Relaxed point defects in SeTe2Al2 (Cc)

Each is one defect in a periodic cell, named by the atoms that it adds and removes. Nearby atoms may have rearranged, and its site needn't be the most stable one. Unless it was free, the lattice is the bulk crystal's, which may come from another functional.

One Se vacancy (Al24Se11Te24), relaxed in r2SCAN+rVV10:
59
Lattice="12.3818 0 0.0394 22.6799 10.6297 -6.7411 -22.6799 10.6297 6.7411" pbc="T T T"
Al 14.48 11.393 -4.176
Al 24.942 7.49 -4.109
Al 20.711 7.915 -4.145
Al 18.742 11.074 -4.126
Al 24.904 14.548 -4.123
Te 18.522 6.536 -3.413
Te 16.503 9.876 -3.38
Te 12.292 10.039 -3.44
Te 18.453 13.603 -3.362
Te 22.691 6.337 -3.345
Se 14.468 6.47 -3.287
Se 20.675 10.081 -3.273
Te 22.644 13.429 -3.331
Se 14.449 13.554 -3.307
Al 4.246 3.09 -0.774
Al 6.213 6.315 -0.803
Al 12.397 9.855 -0.786
Al 4.299 10.201 -0.782
Al 6.207 13.407 -0.759
Al 12.41 16.994 -0.8
Al 4.342 17.298 -0.756
Al 12.164 2.337 -0.734
Al 10.525 6.628 -0.741
Al 10.476 13.76 -0.735
Te 2.043 11.384 -0.062
Te 4.107 0.539 -0.036
Te 8.277 0.78 0.026
Te 1.853 3.956 -0.014
Te 10.202 4.092 0.006
Te 4.036 7.659 -0.033
Te 8.262 7.796 0.01
Te 10.238 11.219 0.001
Te 4.031 14.763 -0.001
Te 8.24 14.941 0.016
Te 2.088 18.458 -0.01
Te 10.426 18.615 -0.013
Se 6.123 4.166 0.093
Se 0.039 7.699 0.057
Se 6.206 11.231 0.084
Se -0.018 14.845 0.064
Se 6.283 18.293 0.067
Al -2.056 4.321 2.6
Al -3.932 7.51 2.613
Al -8.22 7.851 2.575
Al 2.226 11.047 2.558
Al -2.005 11.412 2.605
Al -3.939 14.614 2.613
Al -8.238 14.928 2.615
Te -10.398 6.479 3.286
Te -6.185 6.353 3.385
Te -4.178 10.049 3.356
Te -6.188 13.433 3.368
Te -10.402 13.538 3.37
Se -2.014 6.485 3.452
Te 0.015 9.928 3.452
Se -8.274 10.017 3.451
Se -2.029 13.58 3.46
Al -16.375 9.829 5.954
Al -11.931 10.617 6.004
